Relaxed structures: P-3m1 PtS2(0001) on I-42d CuGaS2(101)

8 cells of PtS2(0001) on 3 of CuGaS2(101), with [1-100] along [11-1]; the film is strained by +4.6% and +1.9% in the plane and −5.1% along its normal. The learned potential PET-MAD placed the film on the substrate, for up to three pairs of terminations. DFT then relaxed up to 6 Å on each side of the interface, with the rest of the substrate held and the rest of the film rigid, and the same atoms of each slab alone.

The interface (30 Cu, 30 Ga, 40 Pt and 140 S atoms), relaxed in r2SCAN+rVV10:
240
Lattice="-2.6528 5.8653 0 -13.2638 -5.8653 0 0 0 60.48" pbc="T T F"
S -14.59 -0.834 6.865
S -9.284 -0.834 6.865
S -3.979 -0.834 6.865
S -11.998 -3.13 7.852
S -9.345 2.735 7.852
S -4.04 2.735 7.852
Ga -13.644 0.771 7.99
Ga -8.339 0.771 7.99
Ga -3.034 0.771 7.99
Ga -10.619 -1.472 8.544
Ga -5.313 -1.472 8.544
Ga -2.661 4.394 8.544
S -11.863 0.371 9.273
S -6.557 0.371 9.273
S -1.252 0.371 9.273
Cu -13.165 -3.69 9.733
Cu -10.512 2.175 9.733
Cu -5.207 2.175 9.733
S -14.603 -1.992 10.375
S -9.297 -1.992 10.375
S -6.644 3.873 10.375
Cu -13.297 -0.219 10.956
Cu -7.991 -0.219 10.956
Cu -2.686 -0.22 10.956
S -11.937 -4.296 11.568
S -9.284 1.569 11.568
S -3.979 1.569 11.568
Ga -10.611 -2.533 12.157
Ga -7.958 3.332 12.157
Ga -2.653 3.332 12.157
S -11.94 -0.767 12.748
S -6.634 -0.767 12.748
S -3.982 5.098 12.748
Ga -13.264 -4.866 13.34
Ga -10.611 0.999 13.34
Ga -5.306 0.999 13.34
S -9.285 -3.099 13.934
S -6.632 2.767 13.934
S -1.326 2.767 13.934
Cu -13.264 -1.333 14.523
Cu -7.958 -1.333 14.523
Cu -5.306 4.532 14.523
S -14.588 0.433 15.114
S -9.282 0.433 15.114
S -3.977 0.433 15.114
Cu -10.611 -3.666 15.706
Cu -7.958 2.199 15.706
Cu -2.653 2.199 15.706
S -11.937 -1.901 16.295
S -6.632 -1.901 16.295
S -3.979 3.964 16.295
Ga -10.611 -0.134 16.889
Ga -5.306 -0.134 16.889
Ga -2.653 5.732 16.889
S -11.94 1.633 17.48
S -6.634 1.633 17.48
S -1.329 1.633 17.48
Ga -13.264 -2.466 18.072
Ga -7.958 -2.466 18.072
Ga -5.306 3.399 18.072
S -14.59 -0.699 18.665
S -9.285 -0.699 18.665
S -3.979 -0.699 18.665
Cu -13.264 1.066 19.255
Cu -7.958 1.066 19.255
Cu -2.653 1.066 19.255
S -11.935 -3.033 19.846
S -9.282 2.832 19.846
S -3.977 2.832 19.846
Cu -10.611 -1.267 20.438
Cu -5.306 -1.267 20.438
Cu -2.653 4.599 20.438
S -11.937 0.499 21.027
S -6.632 0.499 21.027
S -1.326 0.499 21.027
Ga -13.264 -3.599 21.621
Ga -10.611 2.266 21.621
Ga -5.306 2.266 21.621
S -14.593 -1.833 22.212
S -9.287 -1.833 22.212
S -6.634 4.032 22.212
Ga -13.264 -0.067 22.803
Ga -7.958 -0.067 22.803
Ga -2.653 -0.067 22.803
S -11.937 -4.165 23.397
S -9.285 1.701 23.397
S -3.979 1.701 23.397
Cu -10.611 -2.4 23.987
Cu -7.958 3.466 23.987
Cu -2.653 3.466 23.987
S -11.924 -0.636 24.581
S -6.619 -0.628 24.589
S -3.978 5.219 24.577
Cu -13.259 -4.756 25.162
Cu -10.58 1.109 25.187
Cu -5.305 1.148 25.19
S -14.564 -2.96 25.698
S -9.249 -2.967 25.706
S -6.649 2.912 25.768
Ga -13.248 -1.23 26.358
Ga -7.933 -1.231 26.369
Ga -5.303 4.649 26.359
S -14.545 0.566 26.896
S -9.231 0.563 26.942
S -3.911 0.598 26.918
Ga -10.525 -3.536 27.503
Ga -2.548 2.375 27.526
Ga -7.873 2.304 27.619
S -11.895 -1.79 28.142
S -6.645 -1.813 28.209
S -3.949 4.117 28.154
Cu -5.535 0.134 28.306
Cu -10.9 0.215 28.321
Cu -0.268 0.254 28.332
S -1.441 1.809 29.349
S -9.516 -4.181 29.364
S -6.718 1.637 29.389
Cu -8.151 -2.48 29.736
Cu -5.138 3.117 29.739
Cu -12.78 -3.081 29.759
S -12.054 -3.462 31.827
S -8.615 -2.013 31.861
S -15.011 -1.32 31.901
S -5.354 -0.556 31.9
S -11.641 0.144 31.887
S -8.385 1.647 31.914
S -4.998 3.134 31.938
S -2.058 0.843 32.009
Pt -10.787 -1.773 33.037
Pt -13.765 0.409 33.024
Pt -14.102 -3.25 33.098
Pt -7.458 -0.295 33.078
Pt -4.145 1.142 33.126
Pt -10.445 1.88 33.087
Pt -7.143 3.365 33.08
Pt -3.805 4.818 33.168
S -9.932 -3.731 34.205
S -6.582 -2.247 34.234
S -12.869 -1.499 34.199
S -9.565 -0.06 34.222
S -13.172 -5.165 34.254
S -3.278 -0.795 34.284
S -6.266 1.434 34.259
S -2.916 2.847 34.298
S -12 -3.421 36.726
S -8.684 -1.955 36.726
S -14.985 -1.222 36.726
S -5.368 -0.489 36.726
S -11.669 0.245 36.726
S -2.052 0.978 36.726
S -8.353 1.711 36.726
S -5.037 3.177 36.726
Pt -14.102 -3.165 37.889
Pt -10.786 -1.698 37.889
Pt -7.47 -0.232 37.889
Pt -13.77 0.501 37.889
Pt -4.154 1.234 37.889
Pt -10.454 1.967 37.889
Pt -7.138 3.434 37.889
Pt -3.822 4.9 37.889
S -13.218 -5.11 39.049
S -9.902 -3.644 39.049
S -6.586 -2.178 39.049
S -12.886 -1.444 39.049
S -3.27 -0.711 39.049
S -9.571 0.022 39.049
S -6.255 1.488 39.049
S -2.939 2.955 39.049
S -12 -3.421 41.557
S -8.684 -1.955 41.557
S -14.985 -1.222 41.557
S -5.368 -0.489 41.557
S -11.669 0.245 41.557
S -2.052 0.978 41.557
S -8.353 1.711 41.557
S -5.037 3.177 41.557
Pt -14.102 -3.165 42.72
Pt -10.786 -1.698 42.72
Pt -7.47 -0.232 42.72
Pt -13.77 0.501 42.72
Pt -4.154 1.234 42.72
Pt -10.454 1.967 42.72
Pt -7.138 3.434 42.72
Pt -3.822 4.9 42.72
S -13.218 -5.11 43.88
S -9.902 -3.644 43.88
S -6.586 -2.178 43.88
S -12.886 -1.444 43.88
S -3.27 -0.711 43.88
S -9.571 0.022 43.88
S -6.255 1.488 43.88
S -2.939 2.955 43.88
S -12 -3.421 46.388
S -8.684 -1.955 46.388
S -14.985 -1.222 46.388
S -5.368 -0.489 46.388
S -11.669 0.245 46.388
S -2.052 0.978 46.388
S -8.353 1.711 46.388
S -5.037 3.177 46.388
Pt -14.102 -3.165 47.55
Pt -10.786 -1.698 47.55
Pt -7.47 -0.232 47.55
Pt -13.77 0.501 47.55
Pt -4.154 1.234 47.55
Pt -10.454 1.967 47.55
Pt -7.138 3.434 47.55
Pt -3.822 4.9 47.55
S -13.218 -5.11 48.711
S -9.902 -3.644 48.711
S -6.586 -2.178 48.711
S -12.886 -1.444 48.711
S -3.27 -0.711 48.711
S -9.571 0.022 48.711
S -6.255 1.488 48.711
S -2.939 2.955 48.711
S -12.003 -3.361 51.249
S -8.687 -1.895 51.249
S -14.988 -1.162 51.249
S -5.371 -0.429 51.249
S -11.672 0.304 51.249
S -2.055 1.038 51.249
S -8.356 1.771 51.249
S -5.04 3.237 51.249
Pt -14.105 -3.103 52.404
Pt -10.789 -1.637 52.404
Pt -7.473 -0.17 52.404
Pt -13.773 0.563 52.404
Pt -4.157 1.296 52.404
Pt -10.457 2.029 52.404
Pt -7.141 3.495 52.404
Pt -3.825 4.962 52.404
S -13.222 -5.045 53.578
S -9.906 -3.579 53.578
S -6.59 -2.112 53.578
S -12.89 -1.379 53.578
S -3.274 -0.646 53.578
S -9.574 0.087 53.578
S -6.258 1.554 53.578
S -2.942 3.02 53.578

The strained slab of P-3m1 PtS2(0001) alone (40 Pt and 80 S atoms), relaxed in r2SCAN+rVV10:
120
Lattice="-2.6528 5.8653 0 -13.2638 -5.8653 0 0 0 35.84" pbc="T T F"
S -11.98 -3.495 7.059
S -8.664 -2.03 7.059
S -14.965 -1.296 7.058
S -5.349 -0.562 7.058
S -11.648 0.17 7.058
S -2.033 0.904 7.058
S -8.334 1.637 7.058
S -5.017 3.104 7.059
Pt -14.082 -3.239 8.231
Pt -10.765 -1.772 8.232
Pt -7.45 -0.306 8.231
Pt -13.749 0.427 8.232
Pt -4.134 1.161 8.232
Pt -10.434 1.893 8.232
Pt -7.118 3.36 8.23
Pt -3.801 4.827 8.232
S -13.197 -5.179 9.387
S -9.882 -3.714 9.387
S -6.566 -2.247 9.386
S -12.867 -1.515 9.386
S -3.251 -0.78 9.386
S -9.55 -0.048 9.387
S -6.235 1.418 9.387
S -2.919 2.886 9.387
S -11.993 -3.421 11.93
S -8.677 -1.955 11.93
S -14.977 -1.222 11.93
S -5.361 -0.489 11.93
S -11.661 0.244 11.93
S -2.045 0.978 11.93
S -8.345 1.711 11.93
S -5.029 3.177 11.93
Pt -14.094 -3.165 13.092
Pt -10.778 -1.699 13.092
Pt -7.462 -0.232 13.092
Pt -13.763 0.501 13.092
Pt -4.146 1.234 13.092
Pt -10.447 1.967 13.092
Pt -7.131 3.433 13.092
Pt -3.815 4.9 13.092
S -13.21 -5.11 14.253
S -9.895 -3.644 14.253
S -6.579 -2.178 14.253
S -12.879 -1.445 14.253
S -3.263 -0.711 14.253
S -9.563 0.022 14.253
S -6.247 1.488 14.253
S -2.931 2.955 14.253
S -11.993 -3.421 16.761
S -8.677 -1.955 16.761
S -14.977 -1.222 16.761
S -5.361 -0.489 16.761
S -11.661 0.244 16.761
S -2.045 0.978 16.761
S -8.345 1.711 16.761
S -5.029 3.177 16.761
Pt -14.094 -3.165 17.924
Pt -10.778 -1.699 17.924
Pt -7.462 -0.232 17.924
Pt -13.763 0.501 17.924
Pt -4.146 1.234 17.924
Pt -10.447 1.967 17.924
Pt -7.131 3.433 17.924
Pt -3.815 4.9 17.924
S -13.21 -5.11 19.084
S -9.895 -3.644 19.084
S -6.579 -2.178 19.084
S -12.879 -1.445 19.084
S -3.263 -0.711 19.084
S -9.563 0.022 19.084
S -6.247 1.488 19.084
S -2.931 2.955 19.084
S -11.993 -3.421 21.592
S -8.677 -1.955 21.592
S -14.977 -1.222 21.592
S -5.361 -0.489 21.592
S -11.661 0.244 21.592
S -2.045 0.978 21.592
S -8.345 1.711 21.592
S -5.029 3.177 21.592
Pt -14.094 -3.165 22.755
Pt -10.778 -1.699 22.755
Pt -7.462 -0.232 22.755
Pt -13.763 0.501 22.755
Pt -4.146 1.234 22.755
Pt -10.447 1.967 22.755
Pt -7.131 3.433 22.755
Pt -3.815 4.9 22.755
S -13.21 -5.11 23.915
S -9.895 -3.644 23.915
S -6.579 -2.178 23.915
S -12.879 -1.445 23.915
S -3.263 -0.711 23.915
S -9.563 0.022 23.915
S -6.247 1.488 23.915
S -2.931 2.955 23.915
S -11.996 -3.361 26.453
S -8.68 -1.895 26.453
S -14.98 -1.162 26.453
S -5.364 -0.429 26.453
S -11.664 0.304 26.453
S -2.048 1.038 26.453
S -8.348 1.771 26.453
S -5.032 3.237 26.453
Pt -14.097 -3.103 27.608
Pt -10.781 -1.637 27.608
Pt -7.465 -0.171 27.608
Pt -13.765 0.563 27.608
Pt -4.149 1.296 27.608
Pt -10.449 2.029 27.608
Pt -7.133 3.495 27.608
Pt -3.817 4.962 27.608
S -13.214 -5.045 28.782
S -9.898 -3.579 28.782
S -6.582 -2.112 28.782
S -12.882 -1.379 28.782
S -3.266 -0.646 28.782
S -9.566 0.087 28.782
S -6.25 1.554 28.782
S -2.934 3.02 28.782

The interface (30 Cu, 30 Ga, 40 Pt and 140 S atoms), relaxed in r2SCAN+rVV10:
240
Lattice="-2.6528 5.8653 0 -13.2638 -5.8653 0 0 0 60.48" pbc="T T F"
S -12.258 1.563 6.64
S -6.952 1.563 6.64
S -1.647 1.563 6.64
Cu -13.337 -5.598 7.194
Cu -10.684 0.267 7.194
Cu -5.378 0.267 7.194
Cu -13.569 -3.011 7.846
Cu -8.263 -3.011 7.846
Cu -5.611 2.854 7.846
S -14.495 -0.915 8.146
S -9.19 -0.915 8.146
S -3.884 -0.915 8.146
Ga -13.179 0.956 8.597
Ga -7.873 0.956 8.597
Ga -2.568 0.956 8.597
S -11.903 -3.18 9.303
S -9.251 2.685 9.303
S -3.945 2.685 9.303
Ga -10.619 -1.379 9.892
Ga -5.313 -1.379 9.892
Ga -2.66 4.486 9.892
S -11.946 0.38 10.477
S -6.64 0.38 10.477
S -1.335 0.38 10.477
Cu -13.263 -3.727 11.054
Cu -10.61 2.138 11.054
Cu -5.305 2.138 11.054
S -14.588 -1.967 11.653
S -9.282 -1.967 11.653
S -6.629 3.899 11.653
Cu -13.264 -0.2 12.245
Cu -7.958 -0.2 12.245
Cu -2.653 -0.2 12.245
S -11.937 -4.301 12.834
S -9.285 1.565 12.834
S -3.979 1.565 12.834
Ga -10.611 -2.533 13.428
Ga -7.958 3.332 13.428
Ga -2.653 3.332 13.428
S -11.94 -0.767 14.019
S -6.634 -0.767 14.019
S -3.982 5.098 14.019
Ga -13.264 -4.866 14.611
Ga -10.611 0.999 14.611
Ga -5.306 0.999 14.611
S -9.285 -3.099 15.204
S -6.632 2.767 15.204
S -1.326 2.767 15.204
Cu -13.264 -1.333 15.794
Cu -7.958 -1.333 15.794
Cu -5.306 4.532 15.794
S -14.588 0.433 16.385
S -9.282 0.433 16.385
S -3.977 0.433 16.385
Cu -10.611 -3.666 16.977
Cu -7.958 2.199 16.977
Cu -2.653 2.199 16.977
S -11.937 -1.901 17.566
S -6.632 -1.901 17.566
S -3.979 3.964 17.566
Ga -10.611 -0.134 18.16
Ga -5.306 -0.134 18.16
Ga -2.653 5.732 18.16
S -11.94 1.633 18.751
S -6.634 1.633 18.751
S -1.329 1.633 18.751
Ga -13.264 -2.466 19.343
Ga -7.958 -2.466 19.343
Ga -5.306 3.399 19.343
S -14.59 -0.699 19.936
S -9.285 -0.699 19.936
S -3.979 -0.699 19.936
Cu -13.264 1.066 20.526
Cu -7.958 1.066 20.526
Cu -2.653 1.066 20.526
S -11.935 -3.033 21.117
S -9.282 2.832 21.117
S -3.977 2.832 21.117
Cu -10.611 -1.267 21.708
Cu -5.306 -1.267 21.708
Cu -2.653 4.599 21.708
S -11.937 0.499 22.298
S -6.632 0.499 22.298
S -1.326 0.499 22.298
Ga -13.264 -3.599 22.891
Ga -10.611 2.266 22.891
Ga -5.306 2.266 22.891
S -14.593 -1.833 23.483
S -9.287 -1.833 23.483
S -6.634 4.032 23.483
Ga -13.256 -0.069 24.071
Ga -7.947 -0.072 24.072
Ga -2.638 -0.074 24.08
S -11.932 -4.172 24.669
S -9.275 1.691 24.665
S -3.967 1.692 24.67
Cu -10.611 -2.393 25.28
Cu -7.954 3.467 25.281
Cu -2.641 3.465 25.285
S -11.942 -0.618 25.846
S -6.633 -0.624 25.847
S -3.975 5.238 25.861
Cu -13.174 -4.79 26.507
Cu -10.518 1.073 26.498
Cu -5.209 1.062 26.502
S -14.494 -2.976 26.988
S -9.183 -2.976 26.96
S -6.538 2.874 26.969
Ga -2.637 -1.155 27.685
Ga -13.253 -1.117 27.68
Ga -7.955 -1.117 27.673
Ga -10.94 -3.374 28.268
Ga -8.307 2.492 28.269
Ga -2.981 2.451 28.301
S -14.633 0.541 28.384
S -9.332 0.537 28.379
S -4.021 0.501 28.371
S -11.824 -1.672 29.3
S -6.591 -1.717 29.332
S -3.947 4.087 29.36
S -13.033 -2.753 32.147
S -9.687 -1.266 32.113
S -6.387 0.214 32.111
S -12.689 0.935 32.109
S -3.055 1.68 32.102
S -9.354 2.373 32.126
S -6.07 3.875 32.097
S -2.712 5.351 32.142
Pt -12.128 -4.674 33.321
Pt -8.81 -3.211 33.287
Pt -5.499 -1.741 33.284
Pt -11.796 -1.012 33.286
Pt -2.184 -0.268 33.278
Pt -8.479 0.455 33.304
Pt -5.171 1.934 33.273
Pt -1.852 3.392 33.313
S -4.288 -0.009 34.429
S -10.585 0.71 34.446
S -7.261 2.189 34.443
S -3.97 3.658 34.445
S -10.903 -2.938 34.453
S -7.597 -1.497 34.452
S -13.888 -0.758 34.465
S -0.974 1.442 34.462
S -13.021 -2.658 36.942
S -9.705 -1.192 36.942
S -6.389 0.275 36.942
S -12.689 1.008 36.942
S -3.073 1.741 36.942
S -9.373 2.474 36.942
S -6.057 3.94 36.942
S -2.741 5.407 36.942
Pt -12.138 -4.601 38.104
Pt -8.822 -3.135 38.104
Pt -5.506 -1.668 38.104
Pt -11.806 -0.935 38.104
Pt -2.19 -0.202 38.104
Pt -8.491 0.531 38.104
Pt -5.175 1.997 38.104
Pt -1.859 3.464 38.104
S -10.923 -2.881 39.265
S -7.607 -1.414 39.265
S -13.907 -0.681 39.265
S -4.291 0.052 39.265
S -10.591 0.785 39.265
S -0.975 1.518 39.265
S -7.275 2.252 39.265
S -3.959 3.718 39.265
S -13.021 -2.658 41.773
S -9.705 -1.192 41.773
S -6.389 0.275 41.773
S -12.689 1.008 41.773
S -3.073 1.741 41.773
S -9.373 2.474 41.773
S -6.057 3.94 41.773
S -2.741 5.407 41.773
Pt -12.138 -4.601 42.935
Pt -8.822 -3.135 42.935
Pt -5.506 -1.668 42.935
Pt -11.806 -0.935 42.935
Pt -2.19 -0.202 42.935
Pt -8.491 0.531 42.935
Pt -5.175 1.997 42.935
Pt -1.859 3.464 42.935
S -10.923 -2.881 44.096
S -7.607 -1.414 44.096
S -13.907 -0.681 44.096
S -4.291 0.052 44.096
S -10.591 0.785 44.096
S -0.975 1.518 44.096
S -7.275 2.252 44.096
S -3.959 3.718 44.096
S -13.021 -2.658 46.604
S -9.705 -1.192 46.604
S -6.389 0.275 46.604
S -12.689 1.008 46.604
S -3.073 1.741 46.604
S -9.373 2.474 46.604
S -6.057 3.94 46.604
S -2.741 5.407 46.604
Pt -12.138 -4.601 47.766
Pt -8.822 -3.135 47.766
Pt -5.506 -1.668 47.766
Pt -11.806 -0.935 47.766
Pt -2.19 -0.202 47.766
Pt -8.491 0.531 47.766
Pt -5.175 1.997 47.766
Pt -1.859 3.464 47.766
S -10.923 -2.881 48.927
S -7.607 -1.414 48.927
S -13.907 -0.681 48.927
S -4.291 0.052 48.927
S -10.591 0.785 48.927
S -0.975 1.518 48.927
S -7.275 2.252 48.927
S -3.959 3.718 48.927
S -13.024 -2.598 51.465
S -9.708 -1.132 51.465
S -6.392 0.335 51.465
S -12.692 1.068 51.465
S -3.076 1.801 51.465
S -9.376 2.534 51.465
S -6.06 4 51.465
S -2.744 5.467 51.465
Pt -12.141 -4.539 52.62
Pt -8.825 -3.073 52.62
Pt -5.509 -1.607 52.62
Pt -11.809 -0.873 52.62
Pt -2.193 -0.14 52.62
Pt -8.493 0.593 52.62
Pt -5.177 2.059 52.62
Pt -1.861 3.526 52.62
S -10.926 -2.815 53.794
S -7.61 -1.349 53.794
S -13.911 -0.616 53.794
S -4.294 0.117 53.794
S -10.595 0.851 53.794
S -0.978 1.584 53.794
S -7.279 2.317 53.794
S -3.963 3.783 53.794
